Relaxed structures from a DFT study of interstitial Fe at the coherent twin boundary on (111) in Ge (Fd-3m)

They can include metastable forms, forms that only their symmetry keeps from distorting, and reference structures, such as a clean host or a free molecule. Many lattices were held, and may come from another functional. Learned potentials proposed many of the starting structures, and made any amorphous part.

A periodic cell with the fault and a point defect at one site (1 Fe and 240 Ge atoms, net moment 2 μB), relaxed in r2SCAN:
241
Lattice="12.0491 -6.9566 0 0 13.9131 0 0 0 32.8123" pbc="T T T"
Ge 6.026 -3.471 2.444
Ge 10.044 -3.473 2.445
Ge 0.002 0.005 2.447
Ge 4.018 0.007 2.448
Ge 8.034 0.005 2.447
Ge 2.01 3.484 2.448
Ge 6.026 3.484 2.447
Ge 10.041 3.483 2.445
Ge 0.002 6.963 2.446
Ge 4.018 6.962 2.447
Ge 8.034 6.963 2.446
Ge 2.01 10.442 2.444
Ge 8.035 -4.63 3.259
Ge 2.011 -1.152 3.265
Ge 6.027 -1.152 3.265
Ge 10.044 -1.154 3.261
Ge 0.003 2.324 3.266
Ge 4.019 2.326 3.266
Ge 8.034 2.324 3.266
Ge 2.011 5.803 3.265
Ge 6.027 5.804 3.265
Ge 10.042 5.802 3.261
Ge 0.002 9.283 3.26
Ge 4.019 9.283 3.26
Ge 8.034 -4.628 5.713
Ge 2.011 -1.152 5.721
Ge 6.025 -1.152 5.721
Ge 10.044 -1.155 5.715
Ge 0.003 2.323 5.722
Ge 4.018 2.327 5.722
Ge 8.033 2.323 5.722
Ge 2.009 5.805 5.721
Ge 6.027 5.805 5.721
Ge 10.041 5.802 5.715
Ge 0.001 9.285 5.713
Ge 4.018 9.283 5.714
Ge 10.039 -5.792 6.533
Ge 4.019 -2.313 6.542
Ge 8.036 -2.31 6.537
Ge 2.014 1.166 6.547
Ge 6.023 1.166 6.547
Ge 10.047 1.164 6.533
Ge 0.002 4.643 6.541
Ge 4.019 4.647 6.544
Ge 8.036 4.643 6.541
Ge 2.01 8.128 6.534
Ge 6.028 8.128 6.534
Ge 0.001 11.603 6.538
Ge 10.034 -5.792 9.008
Ge 4.019 -2.314 9.021
Ge 8.037 -2.307 9.015
Ge 2.015 1.17 9.03
Ge 6.022 1.169 9.029
Ge 10.052 1.165 9.009
Ge 0.001 4.642 9.02
Ge 8.036 4.642 9.02
Ge 4.019 4.666 9.025
Ge 2.009 8.134 9.011
Ge 6.029 8.134 9.011
Ge 0 11.606 9.015
Ge 8.034 -4.625 9.838
Ge 12.043 -4.64 9.83
Ge 2.01 -1.155 9.841
Ge 6.026 -1.155 9.84
Ge 10.044 -1.151 9.84
Ge 8.042 2.317 9.83
Ge 2.002 5.819 9.833
Ge 6.034 5.819 9.833
Ge 10.04 5.805 9.84
Ge 0.001 9.289 9.839
Ge 4.018 9.28 9.843
Ge 4.018 2.351 9.852
Ge 12.022 -4.679 12.283
Ge 8.041 -4.622 12.294
Ge 6.03 -1.183 12.295
Ge 10.049 -1.16 12.297
Ge 4.019 2.273 12.304
Ge 8.065 2.278 12.283
Ge 12.046 2.334 12.295
Ge 1.988 5.827 12.285
Ge 6.049 5.828 12.286
Ge 10.038 5.796 12.297
Ge 4.019 9.263 12.3
Ge 2.008 12.73 12.295
Ge 10.047 -3.476 13.118
Ge 4.018 -0.04 13.108
Ge 8.032 -0.027 13.127
Ge 12.039 0.025 13.112
Ge 1.895 3.519 13.1
Ge 6.142 3.52 13.103
Ge 10.039 3.481 13.118
Ge 4.018 6.943 13.128
Ge 8.047 6.982 13.111
Ge 2.01 10.422 13.119
Ge 6.026 10.421 13.119
Ge 0.005 13.886 13.127
Fe 4.019 3.491 14.353
Ge 6.026 -3.459 15.577
Ge 10.046 -3.475 15.578
Ge 4.018 0.016 15.57
Ge 8.048 -0.02 15.585
Ge 1.893 3.442 15.589
Ge 6.144 3.442 15.592
Ge 10.04 3.482 15.578
Ge 12.039 6.937 15.584
Ge 0.005 6.989 15.57
Ge 4.018 7.002 15.59
Ge 8.031 6.988 15.569
Ge 2.01 10.454 15.578
Ge 10.047 -5.791 16.399
Ge 4.018 -2.303 16.398
Ge 8.039 -2.328 16.402
Ge 12.021 -2.273 16.413
Ge 1.987 1.135 16.409
Ge 6.048 1.134 16.41
Ge 10.037 1.166 16.399
Ge 12.045 4.628 16.402
Ge 4.017 4.691 16.399
Ge 8.064 4.683 16.413
Ge 2.007 8.146 16.402
Ge 6.029 8.146 16.402
Ge 10.043 -5.8 18.859
Ge 4.018 -2.318 18.858
Ge 8.035 -2.326 18.86
Ge 12.044 -2.312 18.869
Ge 2.002 1.144 18.865
Ge 6.034 1.144 18.865
Ge 10.042 1.157 18.859
Ge 4.018 4.611 18.852
Ge 8.042 4.645 18.869
Ge 2.01 8.117 18.859
Ge 6.026 8.117 18.859
Ge 0.001 11.587 18.86
Ge 6.028 -1.171 19.684
Ge 10.034 -1.16 19.685
Ge -0.001 2.32 19.675
Ge 4.017 2.295 19.67
Ge 8.036 2.32 19.675
Ge 2.013 5.794 19.667
Ge 6.021 5.793 19.666
Ge 10.049 5.797 19.686
Ge 0 9.27 19.68
Ge 4.017 9.276 19.675
Ge 8.035 9.27 19.68
Ge 2.007 12.742 19.684
Ge 8.036 -4.64 22.134
Ge 6.028 -1.164 22.137
Ge 10.038 -1.158 22.138
Ge 0.002 2.32 22.131
Ge 4.018 2.316 22.128
Ge 8.035 2.32 22.131
Ge 2.014 5.796 22.125
Ge 6.023 5.797 22.125
Ge 10.047 5.799 22.138
Ge 0.001 9.274 22.135
Ge 4.018 9.276 22.132
Ge 2.009 12.749 22.137
Ge 2.01 3.478 22.949
Ge 6.025 3.478 22.949
Ge 10.042 -3.479 22.955
Ge 0.003 0.001 22.958
Ge 4.017 -0.004 22.953
Ge 8.031 0.002 22.958
Ge 10.042 3.478 22.955
Ge 0.002 6.953 22.95
Ge 4.017 6.957 22.952
Ge 8.032 6.953 22.951
Ge 2.009 10.431 22.958
Ge 6.026 10.431 22.957
Ge 6.025 -3.479 25.434
Ge 10.041 -3.478 25.433
Ge 0.002 0.002 25.435
Ge 4.017 0 25.432
Ge 8.032 0.002 25.435
Ge 2.009 3.479 25.429
Ge 6.024 3.479 25.428
Ge 10.042 3.479 25.433
Ge 0.001 6.956 25.43
Ge 4.017 6.958 25.431
Ge 8.032 6.956 25.43
Ge 2.009 10.434 25.435
Ge 8.035 -4.638 26.254
Ge 2.01 -1.159 26.254
Ge 6.026 -1.159 26.254
Ge 10.042 -1.158 26.252
Ge 0.002 2.321 26.254
Ge 4.018 2.32 26.252
Ge 8.033 2.321 26.253
Ge 2.01 5.798 26.252
Ge 6.025 5.798 26.252
Ge 10.042 5.799 26.252
Ge 0.001 9.275 26.254
Ge 4.018 9.276 26.255
Ge 8.034 -4.636 28.709
Ge 2.009 -1.157 28.709
Ge 6.025 -1.157 28.709
Ge 10.042 -1.157 28.707
Ge 0.001 2.322 28.709
Ge 4.017 2.321 28.707
Ge 8.032 2.322 28.708
Ge 2.009 5.799 28.707
Ge 6.025 5.799 28.707
Ge 10.041 5.799 28.707
Ge 0 9.277 28.709
Ge 4.017 9.278 28.71
Ge 10.043 -5.795 29.525
Ge 4.018 -2.316 29.526
Ge 8.034 -2.316 29.525
Ge 2.01 1.162 29.525
Ge 6.025 1.162 29.525
Ge 10.041 1.162 29.525
Ge 0.002 4.641 29.525
Ge 4.018 4.64 29.525
Ge 8.033 4.641 29.525
Ge 2.009 8.118 29.525
Ge 6.026 8.118 29.525
Ge 0.001 11.597 29.525
Ge 10.042 -5.793 31.983
Ge 4.017 -2.314 31.983
Ge 8.035 -2.315 31.983
Ge 2.01 1.164 31.983
Ge 6.025 1.164 31.983
Ge 10.042 1.163 31.983
Ge 0.002 4.642 31.983
Ge 4.017 4.642 31.983
Ge 8.033 4.642 31.982
Ge 2.01 8.12 31.983
Ge 6.026 8.12 31.983
Ge 0 11.598 31.983
Ge 6.026 -3.473 32.799
Ge 10.044 -3.474 32.8
Ge 0.002 0.005 32.801
Ge 4.018 0.006 32.802
Ge 8.034 0.005 32.801
Ge 2.01 3.483 32.802
Ge 6.026 3.483 32.801
Ge 10.042 3.483 32.8
Ge 0.002 6.962 32.801
Ge 4.018 6.961 32.801
Ge 8.034 6.961 32.801
Ge 2.01 10.44 32.8

A periodic cell with the fault and a point defect at one site (1 Fe and 240 Ge atoms, net moment 2 μB), relaxed in r2SCAN:
241
Lattice="12.0491 -6.9566 0 0 13.9131 0 0 0 32.8123" pbc="T T T"
Ge 6.026 -3.477 2.444
Ge 10.028 -3.472 2.439
Ge 4.019 -0.002 2.446
Ge 8.032 0.001 2.442
Ge 2.037 3.493 2.44
Ge 6.035 3.48 2.437
Ge 10.045 3.475 2.444
Ge 0.001 6.957 2.446
Ge 4.025 6.961 2.438
Ge 8.032 6.954 2.445
Ge 2.011 10.431 2.442
Ge 0.001 13.895 2.439
Ge 0.013 2.324 3.192
Ge 6.028 -1.159 3.267
Ge 10.04 -1.156 3.264
Ge 4.035 2.318 3.258
Ge 8.038 2.318 3.264
Ge 2.019 5.81 3.259
Ge 6.025 5.796 3.266
Ge 10.037 5.793 3.267
Ge 0.004 9.275 3.267
Ge 4.02 9.277 3.263
Ge 8.029 9.271 3.266
Ge 2.012 12.748 3.264
Ge 11.965 -4.691 5.615
Ge 6.02 -1.16 5.724
Ge 10.02 -1.161 5.72
Ge 4.043 2.32 5.71
Ge 8.036 2.309 5.719
Ge 2.023 5.816 5.711
Ge 6.018 5.791 5.723
Ge 10.018 5.772 5.722
Ge -0.001 9.268 5.724
Ge 4.012 9.279 5.719
Ge 8.002 9.265 5.722
Ge 1.999 12.732 5.72
Ge 8.022 -2.331 6.546
Ge 2.087 1.117 6.539
Ge 6.037 1.156 6.545
Ge 10.039 1.157 6.545
Ge 4.012 4.633 6.544
Ge 8.018 4.619 6.545
Ge 12.035 4.631 6.546
Ge 0.005 4.723 6.542
Ge 2.014 8.125 6.545
Ge 6.004 8.109 6.545
Ge 9.994 8.086 6.535
Ge 4.016 11.59 6.545
Fe 0.537 2.629 7.788
Ge 8.022 -2.331 9.023
Ge 2.085 1.12 9.024
Ge 6.036 1.157 9.024
Ge 10.038 1.158 9.024
Ge 4.012 4.633 9.025
Ge 8.017 4.62 9.023
Ge 12.035 4.632 9.023
Ge 0.004 4.725 9.027
Ge 2.013 8.125 9.024
Ge 6.002 8.109 9.024
Ge 9.991 8.086 9.035
Ge 4.015 11.591 9.023
Ge 6.019 -1.16 9.845
Ge 10.019 -1.159 9.849
Ge 8.035 2.31 9.849
Ge 12.047 2.312 9.845
Ge 6.017 5.792 9.845
Ge 10.017 5.772 9.847
Ge 4.011 9.28 9.849
Ge 8 9.266 9.847
Ge 1.998 12.735 9.848
Ge 4.041 2.319 9.857
Ge 2.023 5.817 9.858
Ge 11.959 -4.688 9.957
Ge 6.027 -1.159 12.302
Ge 10.039 -1.155 12.304
Ge 4.034 2.319 12.31
Ge 8.037 2.319 12.305
Ge 2.018 5.811 12.31
Ge 6.025 5.796 12.303
Ge 10.036 5.793 12.302
Ge 0.003 9.276 12.302
Ge 4.019 9.277 12.305
Ge 8.028 9.271 12.302
Ge 2.012 12.749 12.304
Ge 0.013 2.325 12.378
Ge 6.025 -3.476 13.124
Ge 10.027 -3.471 13.13
Ge 4.018 -0.002 13.123
Ge 8.031 0.002 13.126
Ge 2.037 3.494 13.129
Ge 6.034 3.481 13.13
Ge 10.044 3.476 13.124
Ge 0 6.957 13.122
Ge 4.024 6.962 13.13
Ge 8.031 6.954 13.124
Ge 2.01 10.431 13.126
Ge 0 13.896 13.129
Ge 6.025 -3.478 15.582
Ge 10.038 -3.477 15.588
Ge 4.018 -0.001 15.581
Ge 8.032 0.001 15.584
Ge 2.013 3.48 15.587
Ge 6.029 3.479 15.586
Ge 10.042 3.477 15.582
Ge 0.001 6.957 15.58
Ge 4.021 6.959 15.586
Ge 8.033 6.956 15.582
Ge 2.009 10.433 15.583
Ge 0 13.909 15.587
Ge 4.016 -2.32 16.401
Ge 8.03 -2.318 16.404
Ge 2.009 1.158 16.399
Ge 6.024 1.159 16.401
Ge 10.041 1.158 16.401
Ge 0 4.638 16.399
Ge 4.021 4.64 16.404
Ge 8.036 4.638 16.403
Ge 2.008 8.115 16.401
Ge 6.027 8.117 16.403
Ge 10.04 8.114 16.401
Ge 0 11.59 16.404
Ge 10.041 -5.798 18.859
Ge 4.017 -2.319 18.858
Ge 8.032 -2.319 18.861
Ge 2.008 1.159 18.857
Ge 6.024 1.159 18.859
Ge 10.041 1.159 18.858
Ge 0 4.637 18.857
Ge 4.018 4.638 18.86
Ge 8.034 4.638 18.86
Ge 2.008 8.115 18.859
Ge 6.026 8.117 18.86
Ge 0 11.593 18.86
Ge 8.033 -4.638 19.677
Ge 2.008 -1.16 19.675
Ge 6.023 -1.16 19.676
Ge 10.041 -1.16 19.675
Ge 0 2.318 19.674
Ge 4.016 2.318 19.675
Ge 8.032 2.318 19.675
Ge 2.008 5.796 19.675
Ge 6.025 5.797 19.676
Ge 10.041 5.796 19.677
Ge 0 9.274 19.676
Ge 4.016 9.275 19.675
Ge 8.034 -4.638 22.131
Ge 2.009 -1.16 22.13
Ge 6.025 -1.16 22.131
Ge 10.041 -1.16 22.13
Ge 0 2.319 22.129
Ge 4.016 2.319 22.13
Ge 8.033 2.318 22.13
Ge 2.008 5.796 22.13
Ge 6.025 5.797 22.131
Ge 10.042 5.797 22.131
Ge 0 9.275 22.131
Ge 4.016 9.275 22.13
Ge 10.041 -3.479 22.951
Ge 0 0 22.951
Ge 4.015 -0.001 22.951
Ge 8.032 -0.001 22.951
Ge 2.007 3.477 22.951
Ge 6.024 3.477 22.95
Ge 10.04 3.477 22.951
Ge 0 6.955 22.951
Ge 4.016 6.956 22.951
Ge 8.033 6.956 22.951
Ge 2.008 10.434 22.951
Ge 6.024 10.434 22.951
Ge 10.041 -3.479 25.429
Ge 0 -0.001 25.428
Ge 4.015 -0.001 25.429
Ge 8.032 -0.001 25.429
Ge 2.007 3.477 25.429
Ge 6.024 3.477 25.428
Ge 10.04 3.477 25.429
Ge -0.001 6.955 25.428
Ge 4.015 6.955 25.429
Ge 8.032 6.956 25.429
Ge 2.007 10.434 25.429
Ge 6.024 10.434 25.428
Ge 8.033 -4.638 26.249
Ge 6.024 -1.16 26.249
Ge 4.016 2.318 26.25
Ge 8.033 2.318 26.25
Ge 2.008 5.796 26.25
Ge 6.025 5.797 26.249
Ge 10.042 5.797 26.249
Ge 0 9.274 26.249
Ge 4.016 9.275 26.25
Ge 2.008 -1.16 26.25
Ge 10.041 -1.16 26.25
Ge 0 2.318 26.251
Ge 8.033 -4.638 28.703
Ge 2.008 -1.161 28.705
Ge 6.023 -1.16 28.704
Ge 10.041 -1.16 28.705
Ge 0 2.318 28.706
Ge 4.016 2.318 28.704
Ge 8.032 2.317 28.705
Ge 2.008 5.796 28.704
Ge 6.025 5.797 28.703
Ge 10.042 5.796 28.703
Ge 0 9.273 28.703
Ge 4.016 9.274 28.705
Ge 10.041 -5.798 29.522
Ge 4.017 -2.32 29.522
Ge 8.033 -2.319 29.52
Ge 2.009 1.159 29.523
Ge 6.024 1.159 29.521
Ge 10.041 1.159 29.522
Ge 0.001 4.637 29.523
Ge 4.018 4.638 29.52
Ge 8.035 4.637 29.52
Ge 2.008 8.114 29.521
Ge 6.026 8.116 29.52
Ge 0.001 11.592 29.52
Ge 4.017 -2.32 31.98
Ge 8.031 -2.318 31.977
Ge 2.01 1.158 31.982
Ge 6.025 1.159 31.979
Ge 10.041 1.158 31.98
Ge 0.001 4.637 31.982
Ge 4.022 4.639 31.976
Ge 8.037 4.638 31.977
Ge 2.009 8.114 31.979
Ge 6.027 8.117 31.977
Ge 10.04 8.114 31.98
Ge 0.001 11.589 31.976
Ge 6.026 -3.478 32.798
Ge 10.039 -3.478 32.793
Ge 4.019 -0.002 32.8
Ge 8.033 0 32.797
Ge 2.014 3.48 32.794
Ge 6.03 3.479 32.793
Ge 10.043 3.477 32.798
Ge 0.001 6.956 32.8
Ge 4.021 6.958 32.794
Ge 8.033 6.955 32.799
Ge 2.01 10.432 32.797
Ge 0.001 13.908 32.793

A periodic cell with the fault and a point defect at one site (1 Fe and 240 Ge atoms, net moment 2 μB), relaxed in r2SCAN:
241
Lattice="12.0491 -6.9566 0 0 13.9131 0 0 0 32.8123" pbc="T T T"
Ge 6.034 -3.485 2.443
Ge 10.045 -3.474 2.426
Ge 4.035 -0.007 2.419
Ge 8.039 -0.003 2.444
Ge 2.02 3.484 2.421
Ge 6.031 3.475 2.44
Ge 10.041 3.463 2.42
Ge 0.004 6.95 2.439
Ge 8.03 6.949 2.426
Ge 4.021 6.952 2.444
Ge 2.023 10.419 2.417
Ge 0.009 -0.006 2.453
Ge 8.049 -4.648 3.249
Ge 0.012 2.335 3.231
Ge 4.019 2.311 3.24
Ge 10.033 5.779 3.231
Ge 0.008 9.275 3.239
Ge 2.035 12.736 3.221
Ge 6.033 -1.165 3.261
Ge 10.045 -1.161 3.264
Ge 8.037 2.316 3.264
Ge 2.013 5.794 3.264
Ge 6.027 5.793 3.264
Ge 4.026 9.271 3.262
Ge 6.021 -1.171 5.72
Ge 10.019 -1.151 5.723
Ge 4.058 2.316 5.694
Ge 8.04 2.326 5.724
Ge 0.051 2.42 5.68
Ge 9.989 5.701 5.68
Ge 2.007 5.787 5.723
Ge 6.005 5.808 5.722
Ge 0.02 9.231 5.693
Ge 4.023 9.286 5.721
Ge 8.055 9.257 5.706
Ge 2.026 12.734 5.669
Fe 0.018 -0.009 6.125
Ge 8.029 -2.337 6.544
Ge 6.047 1.146 6.542
Ge 10.045 1.165 6.541
Ge 4.013 4.627 6.54
Ge 2.03 8.104 6.542
Ge 6.035 8.124 6.545
Ge 10.042 -5.792 6.613
Ge 4.007 -2.311 6.564
Ge 12.031 -2.276 6.574
Ge 2.059 1.261 6.599
Ge 11.991 4.533 6.599
Ge 7.992 4.637 6.572
Ge 4.007 -2.314 9.04
Ge 8.025 -2.318 9.025
Ge 12.045 -2.321 9.047
Ge 6.021 1.162 9.024
Ge 10.04 1.161 9.022
Ge 4.013 4.637 9.022
Ge 8.032 4.642 9.046
Ge 2.003 8.116 9.023
Ge 6.02 8.121 9.026
Ge 10.016 -5.782 9.076
Ge 2.016 1.181 9.061
Ge 12.034 4.62 9.06
Ge 6.02 -1.155 9.848
Ge 10.032 -1.157 9.849
Ge 8.03 2.317 9.849
Ge 2.008 5.798 9.85
Ge 6.017 5.801 9.849
Ge 4.009 9.274 9.848
Ge 8.007 -4.624 9.877
Ge 12.041 -4.638 9.868
Ge 4.027 2.33 9.869
Ge 12.044 2.302 9.869
Ge 10.036 5.803 9.867
Ge 1.996 12.759 9.851
Ge 8.02 -4.631 12.326
Ge 12.046 -4.634 12.319
Ge 2.003 -1.156 12.307
Ge 6.021 -1.157 12.306
Ge 10.035 -1.157 12.306
Ge 4.023 2.324 12.321
Ge 8.031 2.319 12.306
Ge 12.048 2.311 12.321
Ge 2.007 5.799 12.306
Ge 6.02 5.801 12.306
Ge 10.037 5.798 12.318
Ge 4.013 9.278 12.305
Ge 12.046 -6.955 13.13
Ge 6.013 -3.473 13.134
Ge 10.035 -3.475 13.129
Ge 4.013 0.001 13.125
Ge 8.028 0.002 13.125
Ge 12.046 -0.007 13.13
Ge 2.008 3.481 13.128
Ge 6.028 3.484 13.13
Ge 10.038 3.476 13.127
Ge 4.012 6.959 13.125
Ge 8.026 6.958 13.128
Ge 2.005 10.436 13.125
Ge 12.048 -6.956 15.585
Ge 6.018 -3.475 15.589
Ge 10.038 -3.476 15.585
Ge 4.015 0.001 15.582
Ge 8.03 0.001 15.583
Ge 12.047 -0.003 15.586
Ge 2.008 3.48 15.584
Ge 6.026 3.481 15.586
Ge 10.039 3.478 15.584
Ge 4.015 6.958 15.583
Ge 8.029 6.958 15.585
Ge 2.006 10.436 15.582
Ge 10.038 -5.796 16.4
Ge 4.011 -2.317 16.404
Ge 8.029 -2.318 16.401
Ge 12.047 -2.321 16.404
Ge 2.007 1.16 16.4
Ge 6.022 1.16 16.4
Ge 10.038 1.158 16.401
Ge 4.015 4.639 16.401
Ge 8.033 4.639 16.404
Ge 12.047 4.637 16.4
Ge 2.006 8.116 16.4
Ge 6.021 8.117 16.401
Ge 10.04 -5.797 18.857
Ge 4.014 -2.318 18.86
Ge 8.031 -2.318 18.858
Ge 2.008 1.16 18.857
Ge 6.024 1.16 18.857
Ge 10.04 1.159 18.857
Ge -0.001 4.637 18.859
Ge 4.016 4.639 18.857
Ge 8.033 4.638 18.859
Ge 2.007 8.116 18.857
Ge 6.023 8.116 18.858
Ge -0.001 11.594 18.857
Ge 8.031 -4.638 19.673
Ge 12.048 -4.639 19.674
Ge 2.006 -1.159 19.674
Ge 6.022 -1.159 19.674
Ge 10.039 -1.16 19.674
Ge 4.015 2.319 19.673
Ge 8.032 2.318 19.674
Ge 12.047 2.318 19.673
Ge 2.007 5.797 19.673
Ge 6.024 5.797 19.674
Ge 10.04 5.797 19.674
Ge 4.014 9.275 19.674
Ge 8.034 -4.638 22.127
Ge 2.009 -1.159 22.128
Ge 6.026 -1.159 22.128
Ge 10.042 -1.16 22.128
Ge 0.001 2.318 22.127
Ge 4.018 2.319 22.127
Ge 8.034 2.319 22.127
Ge 2.01 5.797 22.127
Ge 6.026 5.797 22.128
Ge 10.043 5.797 22.127
Ge 0.001 9.275 22.127
Ge 4.017 9.276 22.128
Ge 6.025 -3.479 22.947
Ge 10.042 -3.479 22.947
Ge 0.001 -0.001 22.948
Ge 4.017 0 22.948
Ge 8.033 -0.001 22.947
Ge 2.009 3.477 22.947
Ge 6.025 3.478 22.948
Ge 10.042 3.478 22.947
Ge 0.001 6.956 22.948
Ge 4.017 6.956 22.947
Ge 8.034 6.956 22.947
Ge 2.008 10.435 22.947
Ge 6.027 -3.479 25.425
Ge 10.043 -3.481 25.424
Ge 0.002 -0.002 25.425
Ge 4.018 -0.001 25.425
Ge 8.035 -0.001 25.424
Ge 2.01 3.476 25.424
Ge 6.027 3.477 25.425
Ge 10.044 3.478 25.424
Ge 0.002 6.955 25.425
Ge 4.019 6.955 25.424
Ge 8.036 6.956 25.424
Ge 2.009 10.434 25.425
Ge 8.036 -4.638 26.246
Ge 2.012 -1.161 26.246
Ge 6.027 -1.16 26.244
Ge 10.044 -1.161 26.243
Ge 0.003 2.317 26.246
Ge 4.019 2.318 26.246
Ge 8.037 2.318 26.243
Ge 2.012 5.795 26.243
Ge 6.028 5.797 26.243
Ge 10.044 5.796 26.246
Ge 0.003 9.275 26.246
Ge 4.019 9.275 26.244
Ge 8.036 -4.64 28.701
Ge 2.012 -1.163 28.7
Ge 6.028 -1.161 28.697
Ge 10.044 -1.165 28.696
Ge 0.003 2.315 28.7
Ge 4.02 2.316 28.701
Ge 8.038 2.316 28.696
Ge 2.012 5.792 28.696
Ge 6.03 5.796 28.696
Ge 10.045 5.795 28.7
Ge 0.003 9.272 28.701
Ge 4.019 9.272 28.697
Ge 10.045 -5.8 29.518
Ge 4.022 -2.322 29.514
Ge 8.035 -2.32 29.514
Ge 2.012 1.156 29.517
Ge 6.032 1.159 29.512
Ge 10.045 1.153 29.512
Ge 0.004 4.635 29.513
Ge 4.024 4.637 29.512
Ge 8.037 4.635 29.513
Ge 2.012 8.11 29.511
Ge 6.027 8.114 29.514
Ge 0.005 11.592 29.517
Ge 10.045 -5.801 31.975
Ge 4.024 -2.325 31.97
Ge 8.035 -2.319 31.971
Ge 10.045 1.149 31.968
Ge 2.013 1.155 31.975
Ge 6.034 1.159 31.968
Ge 0.006 4.633 31.969
Ge 4.027 4.638 31.969
Ge 8.038 4.633 31.97
Ge 2.012 8.105 31.967
Ge 6.025 8.113 31.971
Ge 0.006 11.591 31.975
Ge 6.032 -3.482 32.794
Ge 10.043 -3.478 32.783
Ge 0.005 -0.002 32.801
Ge 4.029 -0.002 32.778
Ge 8.037 -0.002 32.795
Ge 2.021 3.479 32.779
Ge 6.032 3.477 32.792
Ge 10.047 3.467 32.779
Ge 0.005 6.95 32.791
Ge 4.021 6.954 32.795
Ge 8.033 6.953 32.783
Ge 2.016 10.424 32.777
